Relaxed structures: amorphous SiO2/HfO2 with an oxide layer of 75% Sr and 25% Yb

Each slab has the added oxide between SiO2 below and HfO2 above. Learned potentials melted, quenched and relaxed it. DFT then relaxed only its middle, for up to 12 steps.

A slab (Hf24O105Si24Sr6Yb2), relaxed in r2SCAN:
161
Lattice="10.5 0 0 0 10.5 0 0 0 29" pbc="T T F"
O 4.816 9.271 5.198
O 5.303 1.534 5.325
O 2.946 6.941 5.421
O 7.318 10.379 5.41
O 1.127 8.597 5.512
O 5.71 4.229 5.625
Si 5.718 0.02 5.772
O 1.994 0.681 5.842
O 5.503 6.865 5.906
Si 4.252 7.87 5.914
O 0.053 6.23 5.989
O 7.854 5.862 6.124
Si 1.434 7.113 6.107
O 9.991 10.393 6.115
Si 5.011 2.874 6.207
O 3.381 3.003 6.173
O 0.699 2.908 6.282
Si 1.025 9.971 6.341
Si 8.499 0.38 6.421
O 8.59 2.023 6.399
Si 6.28 5.552 6.413
Si 2.096 2.129 6.598
Si 9.253 5.872 6.957
Si 9.8 2.844 7.129
O 5.594 0.103 7.395
O 3.852 8.416 7.381
O 9.397 4.352 7.495
O 1.685 7.072 7.727
O 5.571 2.79 7.751
O 1.512 9.627 7.871
O 8.112 10.235 7.865
O 6.005 5.307 8.014
O 2.183 1.842 8.202
O 9.069 6.907 8.22
Si 2.499 8.381 8.263
O 10.091 1.973 8.466
Si 6.66 10.375 8.577
Si 5.738 3.947 8.89
O 5.924 9.062 9.207
Si 1.048 2.143 9.351
O 4.304 3.828 9.668
O 6.977 0.865 9.784
O 1.549 3.622 9.837
O 2.813 8.63 9.84
O 6.883 3.606 9.903
Si 9.002 6.831 9.857
O 7.754 7.732 10.309
O 0.8 1.116 10.541
O 8.681 5.404 10.485
Si 6.212 8.142 10.495
Yb 9.061 0.965 10.553
Si 2.938 4.026 10.605
O 5.246 6.813 10.588
O 10.315 7.439 10.566
Sr 4.905 1.414 10.893
O 9.206 2.938 10.859
O 2.881 5.622 10.873
Si 8.045 4.002 11.016
Si 2.679 9.069 11.422
Si 4.039 6.445 11.664
O 3.184 3.027 11.85
O 6.077 8.883 11.882
O 1.146 9.172 11.927
O 3.432 10.37 12.008
Si 0.125 7.873 12.135
O 3.404 7.849 12.253
O 7.273 4.155 12.4
O 8.642 0.943 12.538
O 9.235 8.607 12.638
O 4.585 5.669 12.918
O 5.951 1.225 13.089
Sr 1.505 1.447 13.053
Sr 7.022 6.421 13.113
O 0.743 6.802 13.099
Si 7.477 1.008 13.623
Sr 5.104 3.533 13.723
Yb 5.145 9.543 13.652
O 7.32 9.876 14.11
Si 8.75 9.008 14.157
O 5.378 7.725 14.675
O 8.514 7.508 14.781
O 7.878 1.982 14.88
Sr 2.287 6.762 14.94
O 9.69 10.101 14.867
O 3.232 2.201 14.975
O 6.351 5.087 15.292
O 0.579 2.141 15.45
O 4.564 10.385 15.518
Si 4.319 1.4 15.967
Hf 9.439 1.163 16.13
O 5.549 2.448 16.075
O 0.544 7.751 16.127
Hf 6.05 6.926 16.313
Hf 7.141 3.619 16.484
Hf 2.036 2.68 16.708
Hf 9.344 7.255 16.702
O 7.434 8.449 16.778
O 9.102 3.261 16.921
O 2.629 4.514 17.127
O 4.314 6.7 17.235
O 7.559 5.689 17.314
O 3.425 1.381 17.362
O 10.422 0.153 17.463
O 7.755 0.779 17.547
O 10.328 5.747 17.735
O 0.961 2.519 18.432
O 6.728 3.423 18.455
Hf 10.012 3.923 18.622
Hf 7.469 9.168 18.61
Sr 3.55 9.597 18.594
Hf 3.273 5.693 18.671
O 9.307 7.985 18.653
O 2.182 7.403 18.884
O 6.382 7.521 18.927
Hf 6.9 5.657 19.249
Hf 0.061 0.813 19.274
Hf 7.232 1.609 19.262
O 5.916 10.379 19.342
Hf 0.364 6.854 19.375
O 9.064 2.401 19.542
O 1.449 5.05 19.664
O 5.002 5.12 19.654
O 8.826 5.16 19.797
O 1.621 10.264 19.786
O 8.713 10.365 19.79
O 0.006 1.101 21.381
O 3.506 1.105 21.375
O 7.002 1.102 21.377
O 0.003 6.351 21.386
O 3.508 6.355 21.383
O 7.004 6.351 21.386
O 0.007 3.824 21.577
O 3.501 3.828 21.578
O 7.002 3.827 21.577
O 0.003 9.075 21.573
O 3.502 9.079 21.581
O 7.005 9.074 21.576
Hf 1.753 4.94 21.87
Hf 5.252 4.941 21.871
Hf 8.755 4.941 21.868
Hf 1.752 10.191 21.862
Hf 5.255 10.189 21.863
Hf 8.753 10.19 21.863
Hf 0.004 2.355 22.964
Hf 3.503 2.352 22.963
Hf 7.001 2.354 22.961
Hf 0.004 7.607 22.965
Hf 3.503 7.605 22.967
Hf 7.004 7.603 22.968
O 1.761 1.059 23.336
O 5.255 1.059 23.335
O 8.746 1.062 23.333
O 1.76 6.312 23.339
O 5.254 6.308 23.345
O 8.755 6.311 23.341
O 1.751 3.499 23.396
O 5.249 3.499 23.391
O 8.755 3.501 23.388
O 5.255 8.749 23.389
O 1.749 8.752 23.39
O 8.754 8.752 23.389

A slab (Hf24O105Si24Sr6Yb2), relaxed in r2SCAN:
161
Lattice="10.5 0 0 0 10.5 0 0 0 29" pbc="T T F"
O 3.835 1.949 5.225
O 5.42 7.312 5.224
O 4.566 9.791 5.307
O 7.179 9.641 5.385
O 4.214 4.76 5.472
O 2.009 0.063 5.659
O 0.617 8.298 5.716
O 9.753 10.49 5.717
O 2.869 7.014 5.763
Si 5.799 8.831 5.79
Si 3.579 0.453 5.868
O 0.619 5.64 5.851
Si 4.319 6.324 5.967
O 7.817 1.751 6.074
Si 3.627 3.347 6.071
Si 8.202 0.136 6.197
O 2.006 3.444 6.249
Si 0.658 9.84 6.213
Si 1.352 7.005 6.311
O 9.778 3.491 6.359
Si 0.667 4.243 6.681
Si 8.435 2.931 7.059
O 3.978 0.544 7.446
O 5.976 8.555 7.383
O 4.425 3.103 7.467
O 7.401 4.099 7.582
O 4.625 6.351 7.57
O 0.725 9.852 7.822
O 8.092 10.269 7.792
O 1.272 7.04 7.945
Si 4.677 1.736 8.305
O 0.771 4.534 8.28
O 8.822 2.155 8.426
Si 5.634 7.336 8.396
O 6.238 1.427 8.629
Si 7.788 0.97 8.84
O 6.863 6.361 8.846
Si 7.154 4.78 9.065
Si 1.157 5.892 9.066
Si 1.095 9.889 9.379
O 3.754 1.891 9.616
O 5.936 3.899 9.712
O 2.595 5.598 9.843
O 5.011 7.929 9.767
O 2.36 9.052 9.849
O 1.198 0.985 9.853
O 8.334 4.707 10.181
O 0.154 6.529 10.158
O 10.31 9.268 10.161
O 7.962 0.54 10.363
Si 2.448 1.796 10.534
Yb 3.32 7.633 10.946
Si 10.049 7.848 10.898
O 1.936 3.293 10.977
O 8.445 7.836 11.091
Si 5.665 3.368 11.232
Si 2.779 4.67 11.259
Sr 6.054 9.968 11.444
O 4.274 4.177 11.626
O 5.552 1.872 11.736
O 2.861 0.983 11.834
Si 8.34 4.439 11.824
Sr 9.758 1.188 11.923
O 6.772 4.077 12.197
O 9.426 3.404 12.259
O 2.481 5.844 12.307
O 0.248 7.871 12.376
Si 7.912 7.328 12.576
O 6.346 7.602 12.622
O 3.617 8.977 12.556
O 8.501 5.812 12.709
Si 2.692 10.283 12.912
O 1.115 10.01 12.971
Si 10.249 8.982 13.627
O 8.725 8.163 13.703
O 3.482 0.516 14.147
Sr 4.939 2.828 14.145
O 9.513 10.424 14.094
Sr 1.063 6.177 14.325
Sr 5.073 7.551 14.605
O 7.157 2.113 14.877
O 5.794 9.919 14.977
O 0.43 8.557 15.069
O 1.126 1.196 15.32
O 10.457 4.322 15.275
Si 4.3 10.459 15.442
O 2.918 3.78 15.553
O 5.623 5.102 15.758
O 3.078 6.622 15.771
Sr 8.163 3.957 15.935
Hf 1.107 2.989 16.017
O 3.54 9.186 16.035
Hf 10.379 10.364 15.965
Hf 6.808 0.813 16.225
O 4.731 1.276 16.271
Hf 3.957 5.07 16.68
O 8.534 10.313 16.936
O 9.91 2.24 17.113
Hf 2.66 7.976 17.388
O 1.07 9.581 17.512
O 6.967 2.416 17.611
O 1.213 6.554 17.709
O 6.193 10.023 17.922
O 1.635 3.019 18.005
O 4.143 6.629 18.085
O 4.365 3.901 18.527
O 3.517 9.088 18.877
Hf 8.02 9.933 18.906
Hf 10.318 2.588 18.975
O 9.75 4.511 19.023
Hf 6.021 2.784 19.229
O 9.423 8.569 19.17
O 9.522 0.725 19.369
Hf 0.452 6.082 19.391
Yb 5.679 6.425 19.45
Hf 0.555 9.729 19.427
O 4.336 1.483 19.476
Hf 2.88 2.888 19.485
Hf 5.013 10.065 19.493
O 1.523 1.273 19.9
O 6.683 4.588 19.888
O 6.583 8.339 19.87
O 6.839 0.972 19.978
O 1.801 4.648 19.999
O 1.389 7.98 19.986
O 0.228 2.862 21.568
O 5.473 2.878 21.566
O 0.231 6.365 21.569
O 5.476 6.368 21.567
O 0.224 9.871 21.562
O 5.475 9.866 21.559
O 2.752 2.872 21.766
O 8.001 2.872 21.761
O 2.755 6.369 21.762
O 8.007 6.366 21.756
O 2.752 9.871 21.754
O 7.998 9.867 21.765
Hf 1.636 1.12 22.048
Hf 6.889 1.12 22.048
Hf 1.639 8.121 22.046
Hf 6.888 8.115 22.047
Hf 1.639 4.62 22.054
Hf 6.885 4.62 22.051
Hf 9.473 2.867 23.15
Hf 9.472 6.366 23.149
Hf 4.222 9.87 23.142
Hf 9.475 9.867 23.147
Hf 4.223 2.872 23.152
Hf 4.224 6.371 23.152
O 0.266 1.115 23.522
O 5.515 1.122 23.515
O 0.266 4.616 23.523
O 5.516 4.623 23.526
O 0.266 8.122 23.516
O 5.516 8.12 23.519
O 3.075 1.119 23.573
O 8.326 1.121 23.575
O 3.075 4.623 23.583
O 8.325 4.62 23.578
O 3.075 8.124 23.573
O 8.326 8.113 23.575

A slab (Hf24O105Si24Sr6Yb2), relaxed in r2SCAN:
161
Lattice="10.5 0 0 0 10.5 0 0 0 29" pbc="T T F"
O 3.696 0.195 5.23
O 1.957 2.213 5.268
O 0.95 10.071 5.317
O 6.264 9.827 5.43
O 7.103 7.134 5.603
O 8.821 9.131 5.613
Si 2.177 0.62 5.69
O 6.562 4.452 5.698
O 9.173 5.46 5.694
O 1.336 4.87 5.784
O 0.394 7.495 5.945
O 3.919 3.954 6.042
Si 5.102 0.3 6.086
Si 2.313 3.588 6.134
Si 7.601 5.665 6.14
Si 7.304 8.705 6.058
Si 10.387 9.056 6.101
O 5.554 1.892 6.206
Si 0.138 5.901 6.295
Si 5.445 3.518 6.5
O 2.238 0.575 7.298
O 10.259 9.547 7.643
O 4.855 10.169 7.571
O 2.057 3.175 7.681
O 6.982 8.707 7.671
O 7.612 5.646 7.763
O 0.058 5.784 7.909
O 5.776 3.847 8.09
Si 1.889 1.726 8.366
Si 5.565 8.991 8.436
O 4.657 7.613 8.476
O 0.335 1.472 8.762
Si 6.919 4.729 8.894
Si 10.296 10.442 8.972
O 3.695 5.068 9.323
Si 0.468 5.919 9.485
O 8.001 3.822 9.649
O 2.722 2.256 9.688
Si 4.594 6.415 9.714
O 1.232 4.543 9.821
O 6.164 5.815 9.822
O 1.327 7.234 9.914
O 8.974 10.476 9.885
Si 2.715 3.946 9.996
O 5.825 9.427 9.971
O 0.952 9.806 9.952
O 9.586 5.798 10.395
O 3.263 9.275 10.604
Si 1.754 8.614 10.768
Si 8.848 4.413 10.898
O 4.34 6.939 11.17
Si 4.727 9.773 11.197
Si 8.815 0.153 11.549
Sr 7.167 7.695 11.492
O 4.546 0.811 11.575
O 9.833 3.376 11.562
O 2.904 3.767 11.582
O 7.603 1.092 11.883
Sr 2.266 1.122 11.989
O 7.737 4.857 11.979
O 10.225 0.899 12.206
O 1.471 8.57 12.338
O 8.833 9.204 12.265
O 5.115 4.467 12.532
O 5.4 9.105 12.513
Si 10.145 2.426 12.847
Si 3.578 4.136 12.995
Si 6.556 4.853 13.072
Sr 5.976 0.944 13.506
O 0.992 2.866 13.54
O 6.656 6.38 13.591
Sr 4.17 7.353 13.693
O 3.691 2.696 13.782
O 8.941 2.386 13.93
O 2.909 5.261 13.884
Sr 10.455 9.103 14.187
O 6.829 3.821 14.321
O 2.385 0.506 14.624
Si 8.312 3.43 14.969
Si 3.098 1.918 15.093
O 9.042 4.879 15.07
Sr 1.126 4.841 15.439
Hf 7.484 6.256 15.541
O 8.544 7.824 15.654
O 4.735 8.772 15.737
O 4.482 1.337 15.78
O 1.792 8.441 15.925
O 5.513 6.303 15.98
O 2.204 2.753 16.163
Hf 3.226 9.832 16.163
O 8.119 2.7 16.344
O 7.584 5.899 17.527
Hf 4.978 7.427 17.469
O 3.026 6.24 17.608
O 0.004 6.445 17.738
O 10.422 9.161 17.718
O 3.112 0.678 17.814
Yb 5.106 1.963 17.894
Yb 8.701 7.855 17.909
O 3.412 8.723 17.929
O 6.928 0.757 17.968
O 10.352 1.506 17.989
Hf 1.493 7.852 17.953
O 6.61 8.432 17.997
Hf 1.766 2.265 18.195
Hf 8.339 2.241 18.287
O 3.6 3.301 18.638
O 6.551 3.353 18.604
O 1.262 4.108 18.741
O 8.912 3.977 19.183
Hf 3.194 5.141 19.234
Hf 7.08 5.119 19.279
O 5.141 5.97 19.311
Hf 10.34 5.349 19.423
Hf 10.318 10.367 19.383
Hf 6.702 9.93 19.486
O 1.542 9.133 19.601
O 8.618 9.238 19.569
Hf 3.406 10.044 19.571
O 5.021 0.99 19.821
O 1.642 1.213 19.913
O 1.628 6.433 19.878
O 8.623 6.476 19.87
O 5.004 8.92 19.909
O 8.674 1.214 19.967
O 3.353 0.005 21.526
O 6.858 0.005 21.526
O 10.356 0.005 21.527
O 3.361 5.256 21.526
O 6.862 5.255 21.522
O 10.358 5.254 21.525
O 3.362 2.533 21.726
O 6.863 2.534 21.723
O 10.361 2.533 21.724
O 3.361 7.784 21.72
O 6.859 7.783 21.717
O 10.361 7.783 21.72
Hf 1.61 1.421 22.012
Hf 5.113 1.423 22.01
Hf 8.611 1.42 22.012
Hf 1.611 6.672 22.007
Hf 5.11 6.671 22.006
Hf 8.61 6.671 22.005
Hf 3.362 4.007 23.112
Hf 6.863 4.01 23.11
Hf 10.361 4.007 23.112
Hf 3.359 9.258 23.11
Hf 6.859 9.255 23.109
Hf 10.359 9.257 23.11
O 1.608 0.052 23.484
O 5.107 0.054 23.482
O 8.609 0.054 23.487
O 1.61 2.861 23.54
O 5.114 2.863 23.537
O 8.612 2.864 23.537
O 1.611 5.302 23.48
O 5.113 5.303 23.479
O 8.61 5.306 23.483
O 1.609 8.112 23.532
O 5.11 8.111 23.533
O 8.608 8.113 23.529

A slab (Hf24O105Si24Sr6Yb2), relaxed in r2SCAN:
161
Lattice="10.5 0 0 0 10.5 0 0 0 29" pbc="T T F"
O 6.327 1.685 5.24
O 8.274 3.358 5.159
O 5.627 4.313 5.474
O 10.084 5.055 5.568
O 4.597 10.316 5.6
O 1.891 0.118 5.699
Si 6.782 3.162 5.731
O 0.167 2.249 5.873
Si 9.652 3.538 6.015
O 1.067 7.062 6.021
O 9.02 7.674 6.04
O 9.786 10.264 6
O 7.184 9.766 6.103
Si 5.993 0.391 6.168
O 3.271 8.268 6.24
O 3.303 5.57 6.315
Si 3.222 9.884 6.321
Si 0.534 0.724 6.403
Si 10.114 6.482 6.378
Si 8.67 9.215 6.531
Si 4.653 4.762 6.74
Si 2.508 6.942 6.732
O 6.888 3.154 7.359
O 4.352 3.371 7.576
O 9.363 3.619 7.598
O 5.704 0.952 7.692
O 5.41 5.811 7.706
O 3.261 10.345 7.872
O 0.81 0.624 8.032
O 9.987 6.098 7.97
Si 5.638 2.513 8.165
O 8.748 9.251 8.152
O 2.224 7.022 8.325
Si 9.175 4.836 8.637
O 6.569 7.898 8.65
Si 2.168 0.381 8.922
O 7.698 5.417 8.901
Si 6.348 6.304 8.906
Si 7.656 8.864 9.347
Si 2.666 8.088 9.547
O 4.221 8.593 9.614
O 2.651 1.673 9.73
O 5.333 2.513 9.743
O 1.797 9.481 9.686
O 9.957 4.37 9.991
O 6.617 9.873 10.103
O 5.755 5.913 10.379
O 8.526 8.194 10.532
Si 4.041 1.955 10.655
Si 5.09 9.477 10.71
O 2.364 7.197 10.808
O 4.46 0.432 11.034
Sr 9.792 1.39 10.997
Si 10.258 4.849 11.541
O 7.402 4.207 11.714
O 3.679 2.916 11.835
Si 6.388 5.431 11.813
O 9.446 6.194 11.809
O 1.286 5.202 11.949
Si 8.537 7.497 12.003
O 5.081 8.662 12.075
O 0.269 10.265 12.155
Si 1.919 6.714 12.252
O 9.803 3.563 12.412
O 7.089 6.845 12.403
O 7.953 1.752 12.461
Si 8.179 3.277 12.885
O 0.907 7.741 12.92
O 5.341 5.278 13.018
O 9.018 8.518 13.15
O 3.158 6.502 13.219
Si 0.111 9.133 13.226
Yb 3.39 4.163 13.581
Hf 5.078 7.309 13.631
Sr 6.399 0.551 14.057
O 7.981 3.78 14.361
O 6.157 8.614 14.607
O 0.358 9.503 14.773
O 4.438 2.968 14.894
O 1.976 4.698 15.017
O 2.865 8.675 15.27
O 2.252 0.765 15.492
O 4.553 6.723 15.487
Si 1.71 9.775 15.768
O 4.94 0.195 15.935
O 7.771 0.451 15.938
Sr 10.218 4.047 15.938
Yb 2.173 6.623 15.906
Sr 8.569 8.506 15.902
Sr 6.251 4.542 16.011
O 0.061 6.569 16.228
Hf 4.847 8.735 16.317
Hf 3.828 1.76 16.351
O 7.565 6.339 16.694
O 1.228 9.324 17.23
O 5.575 2.656 17.442
Hf 7.465 1.335 17.623
O 8.553 3.075 17.591
O 2.554 2.183 17.797
O 6.175 8.418 17.78
O 3.802 9.115 17.884
O 2.055 6.845 18.059
Hf 10.496 6.58 18.227
O 9.048 8.061 18.171
O 0.33 4.611 18.285
Hf 7.21 6.739 18.55
O 8.781 0.419 18.684
O 5.759 5.178 18.795
O 6.056 0.642 18.962
Hf 2.216 8.923 19.162
O 8.77 5.672 19.268
Hf 5.646 3.269 19.378
Hf 9.317 3.734 19.38
Hf 5.306 9.428 19.484
Hf 2.095 1.522 19.572
Hf 9.426 9.401 19.61
O 0.798 10.413 19.561
Sr 3.039 5.432 19.746
O 3.445 0.042 19.766
O 0.462 7.855 19.941
O 7.467 2.853 20.011
O 0.405 2.639 20.077
O 3.806 2.867 20.06
O 3.849 7.877 20.088
O 7.285 8.273 20.055
O 2.135 4.051 21.681
O 5.636 4.055 21.683
O 9.127 4.055 21.683
O 2.134 9.3 21.677
O 5.635 9.303 21.678
O 9.126 9.304 21.678
O 2.138 1.524 21.872
O 5.639 1.527 21.878
O 9.137 1.528 21.876
O 2.137 6.774 21.874
O 5.637 6.776 21.878
O 9.136 6.777 21.876
Hf 0.388 2.64 22.164
Hf 3.888 2.64 22.163
Hf 7.387 2.645 22.167
Hf 0.388 7.888 22.16
Hf 3.889 7.889 22.161
Hf 7.386 7.894 22.164
Hf 2.138 0.052 23.259
Hf 5.638 0.054 23.263
Hf 9.136 0.055 23.262
Hf 2.137 5.303 23.264
Hf 5.638 5.304 23.268
Hf 9.136 5.305 23.267
O 0.386 4.009 23.635
O 3.887 4.009 23.637
O 7.385 4.011 23.645
O 0.385 9.259 23.629
O 3.886 9.258 23.632
O 7.385 9.26 23.64
O 0.389 1.2 23.689
O 3.887 1.199 23.689
O 7.388 1.202 23.69
O 0.388 6.451 23.689
O 3.886 6.451 23.691
O 7.388 6.453 23.692

A slab (Hf24O105Si24Sr6Yb2), relaxed in r2SCAN:
161
Lattice="10.5 0 0 0 10.5 0 0 0 29" pbc="T T F"
O 10.432 10.447 5.013
O 2.629 0.649 5.114
O 0.204 5.222 5.111
O 7.85 9.579 5.136
O 2.8 4.302 5.231
O 0.784 2.546 5.291
O 5.471 4.987 5.343
O 8.093 5.905 5.302
O 6.049 7.687 5.495
O 9.876 7.841 5.464
O 5.212 10.276 5.51
Si 1.084 0.961 5.594
Si 1.238 4.073 5.692
Si 9.383 9.387 5.706
O 4.524 2.376 5.826
Si 6.55 6.152 5.809
Si 9.622 6.257 5.811
Si 4.257 4.004 5.926
Si 6.425 9.243 5.894
Si 4.026 0.804 5.982
O 1.032 0.646 7.182
O 1.184 4.244 7.304
O 9.28 9.691 7.311
O 6.723 6.075 7.403
O 9.85 6.064 7.43
O 3.598 0.367 7.516
O 4.113 4.438 7.483
O 6.734 9.429 7.496
Si 2.177 0.593 8.304
Si 0.467 5.274 8.324
Si 8.024 10.09 8.26
O 7.815 1.216 8.35
O 5.628 2.714 8.629
Si 4.647 3.96 8.918
Si 6.11 6.398 8.894
O 1.267 6.595 8.899
O 1.977 2.049 8.964
O 4.77 7.286 9.287
Si 6.905 2.077 9.441
O 1.994 10.067 9.513
O 0.551 4.216 9.591
O 5.711 4.987 9.563
O 7.365 7.063 9.674
O 8.361 9.481 9.714
O 3.388 3.869 9.929
Si 1.822 3.229 10.027
O 7.944 3.158 10.106
Si 1.381 6.986 10.477
Si 7.42 8.405 10.541
O 6.388 1.15 10.675
O 6.021 9.142 10.706
O 3.885 0.405 10.932
O 2.846 6.358 10.938
Si 4.256 7.265 10.885
O 1.259 8.485 11.038
Si 2.537 9.821 11.118
O 0.107 6.279 11.157
Si 5.383 0.017 11.393
Sr 9.973 10.391 11.395
O 1.667 2.895 11.561
O 3.666 8.622 11.561
Si 8.148 3.375 11.728
O 5.35 6.581 11.829
O 8.255 8.156 11.876
O 1.671 0.011 12.34
O 8.883 4.799 12.265
O 8.939 2.114 12.367
O 6.674 3.633 12.369
Sr 3.494 4.402 12.487
Si 10.241 5.698 12.595
O 5.66 10.403 12.971
Yb 6.74 5.648 13.218
O 1.008 5.014 13.275
Si 8.635 8.154 13.491
O 9.769 6.935 13.588
Sr 0.663 2.276 13.664
O 9.359 9.561 13.733
Sr 6.935 1.657 13.942
O 4.889 5.657 14.238
O 7.336 7.599 14.265
Sr 1.221 9.073 14.375
Sr 4.955 8.415 14.648
O 2.613 3.341 14.72
O 5.02 2.701 14.99
O 7.16 4.439 15.054
O 2.985 0.683 15.153
O 2.363 7.141 15.209
Si 3.539 2.196 15.42
O 10.178 3.869 15.373
Yb 1.55 5.093 15.38
Hf 5.297 4.661 15.894
O 7.993 1.735 16.18
Hf 8.555 3.771 16.354
O 0.966 1.576 16.848
O 3.751 9.036 16.846
O 3.588 5.397 16.938
O 1.222 9.144 16.919
O 6.048 6.253 17.007
O 8.973 9.016 17.04
O 6.464 9.228 16.97
O 3.594 2.217 17.066
Hf 2.534 0.273 17.25
O 8.681 5.644 17.164
O 0.898 5.971 17.165
Hf 2.514 7.352 17.25
Hf 7.869 0.222 17.418
Hf 7.756 7.392 17.497
O 5.908 3.724 17.767
O 9.277 3.486 18.262
Hf 5.091 9.088 18.48
Hf 10.457 9.055 18.533
O 4.059 0.36 18.64
Hf 0.223 2.095 18.569
Hf 10.229 5.426 18.615
O 9.382 0.441 18.676
Hf 4.86 5.516 18.696
O 4.033 7.357 18.706
Hf 4.849 2.314 18.761
O 6.607 0.705 18.925
O 9.323 7.336 18.899
O 1.424 0.322 19.039
O 1.418 7.633 19.001
O 1.146 3.862 19.087
O 6.72 7.693 19.165
O 3.921 3.896 19.395
O 5.401 9.344 20.51
O 0.243 5.725 20.638
O 5.497 5.832 20.624
O 0.247 2.03 20.718
O 0.2 9.169 20.688
O 2.753 9.201 20.737
O 5.565 2.236 20.794
O 2.831 5.739 20.797
O 2.771 2.083 20.883
Hf 6.757 0.396 21.03
Hf 1.931 3.947 21.024
Hf 1.724 7.402 21.043
Hf 1.642 0.398 21.107
O 8.026 5.44 21.086
Hf 6.967 7.266 21.214
O 8.002 9.292 21.257
O 8.076 1.808 21.682
Hf 6.878 3.745 22.172
Hf 4.241 9.174 22.151
Hf 9.604 5.625 22.27
Hf 4.36 5.875 22.305
Hf 9.663 8.967 22.308
Hf 4.293 1.988 22.404
Hf 9.838 2.288 22.403
O 0.601 3.951 22.55
O 3.517 3.952 22.475
O 5.536 0.211 22.6
O 0.41 7.377 22.612
O 3.097 7.492 22.641
O 5.589 7.704 22.588
O 2.986 0.334 22.713
O 8.47 7.317 22.731
O 0.009 0.362 22.756
O 8.688 3.897 23.112
O 6.049 5.23 23.092
O 5.818 2.678 23.412

A slab (Hf24O105Si24Sr6Yb2), relaxed in r2SCAN:
161
Lattice="10.5 0 0 0 10.5 0 0 0 29" pbc="T T F"
O 8.019 7.15 5.134
O 6.321 9.27 5.239
O 5.318 6.712 5.386
O 4.869 4.063 5.527
O 8.17 0.663 5.589
Si 6.573 7.713 5.712
O 5.598 1.404 5.761
O 0.346 6.641 5.781
O 3.066 2.214 5.939
Si 6.651 0.181 6.026
O 2.818 5.676 6.032
Si 4.449 5.534 6.126
O 0.367 1.914 6.177
Si 9.285 6.987 6.172
Si 4.62 2.615 6.259
O 8.524 3.012 6.358
Si 9.27 1.555 6.454
O 1.88 10.378 6.504
Si 1.857 1.486 6.736
Si 1.638 6.504 6.783
O 9.398 8.479 6.825
O 8.886 5.684 7.055
O 2.342 7.92 7.103
O 6.735 7.722 7.332
Si 8.494 4.187 7.471
O 6.513 10.289 7.624
O 4.791 5.529 7.722
Si 1.972 9.331 7.738
O 9.37 0.597 7.777
O 4.869 2.918 7.86
Si 9.541 9.507 8.081
O 7.057 4.287 8.171
O 1.124 5.967 8.249
O 2.27 1.735 8.324
Si 6.81 8.898 8.442
O 9.59 3.572 8.499
Si 5.484 4.293 8.516
O 0.569 9.319 8.574
O 3.149 9.835 8.73
O 8.298 9.099 9.104
O 5.651 8.894 9.587
O 7.898 1.922 9.674
Si 1.603 2.295 9.732
O 1.715 3.911 9.793
Si 1.266 5.46 9.771
Si 9.219 2.723 9.854
O 0.087 1.818 10.014
O 5.188 4.408 10.044
Si 4.146 9.481 9.999
O 7.86 6.204 10.392
O 2.431 6.303 10.501
O 0.005 5.82 10.685
O 4.522 0.382 10.778
Sr 7.007 0.402 10.934
O 2.37 1.683 11.024
O 9.129 3.735 11.134
O 3.711 8.379 11.134
Si 8.969 5.385 11.158
Si 5.271 4.366 11.639
Si 3.313 6.878 11.687
Si 3.769 1.504 11.796
O 4.497 2.951 11.939
O 4.539 5.86 11.965
O 6.608 4.45 12.423
Sr 6.87 7.031 12.39
O 7.696 9.308 12.584
O 8.858 5.739 12.755
O 7.297 1.358 13.213
O 2.59 6.979 13.162
O 3.775 0.93 13.276
Sr 0.236 6.454 13.774
Si 7.849 10.402 13.759
Sr 8.265 3.588 14.009
O 9.32 10.365 14.46
Yb 5.574 1.638 14.661
Si 2.947 7.251 14.82
Sr 1.919 0.441 14.885
O 5.591 3.776 14.892
O 3.02 8.835 14.937
O 0.172 4.332 14.988
O 6.772 10.074 14.981
O 4.362 6.551 15.228
O 2.828 3.937 15.708
O 1.789 6.623 15.734
O 9.898 7.532 15.72
O 4.024 1.014 16.032
O 7.181 2.131 16.079
Si 1.236 3.826 16.069
Hf 4.597 4.714 16.148
Yb 8.645 9.129 16.106
Sr 5.001 8.974 16.225
O 0.969 2.239 16.443
O 7.057 7.796 16.525
Hf 0.263 6.697 17.271
O 1.133 4.729 17.511
O 8.877 0.103 17.734
O 5.796 5.622 17.705
O 2.065 0.176 17.83
O 9.011 5.473 17.792
Hf 3.827 1.447 17.914
Hf 7.483 1.664 17.873
O 4.742 3.28 17.869
O 5.697 0.453 17.973
O 9.271 2.643 18.019
Hf 7.499 6.785 18.108
O 9.28 7.999 18.202
Hf 0.524 1.664 18.374
O 1.383 7.843 18.458
O 2.354 2.589 18.746
O 4.083 8.616 18.715
O 7.143 3.147 19.249
Hf 5.578 4.457 19.332
Hf 2.268 9.329 19.276
Hf 9.067 4.163 19.375
O 7.083 8.343 19.388
Hf 8.903 9.513 19.438
Hf 1.836 4.386 19.474
Hf 5.568 9.659 19.504
O 0.251 0.045 19.785
O 7.377 0.341 19.919
O 3.835 0.396 19.89
O 0.26 3.035 19.866
O 3.706 5.207 19.856
O 0.222 5.562 19.908
O 7.295 5.58 19.9
O 2.023 4.329 21.541
O 5.518 4.331 21.543
O 9.027 4.333 21.543
O 2.018 9.58 21.535
O 5.528 9.582 21.537
O 9.022 9.583 21.536
O 2.026 1.609 21.724
O 5.521 1.609 21.729
O 9.024 1.608 21.729
O 2.024 6.855 21.733
O 5.523 6.857 21.731
O 9.021 6.858 21.732
Hf 0.274 0.489 22.016
Hf 3.773 0.491 22.015
Hf 7.272 0.492 22.017
Hf 0.272 5.739 22.026
Hf 3.772 5.738 22.026
Hf 7.271 5.741 22.023
Hf 2.025 3.073 23.122
Hf 5.522 3.074 23.124
Hf 9.026 3.074 23.122
Hf 2.023 8.324 23.12
Hf 5.524 8.326 23.12
Hf 9.023 8.329 23.121
O 0.276 1.924 23.542
O 3.772 1.921 23.549
O 7.272 1.927 23.545
O 0.277 4.367 23.5
O 3.768 4.365 23.499
O 7.273 4.367 23.494
O 0.271 7.177 23.548
O 7.271 7.178 23.549
O 0.272 9.619 23.491
O 3.77 9.615 23.483
O 7.275 9.621 23.492
O 3.775 7.175 23.552
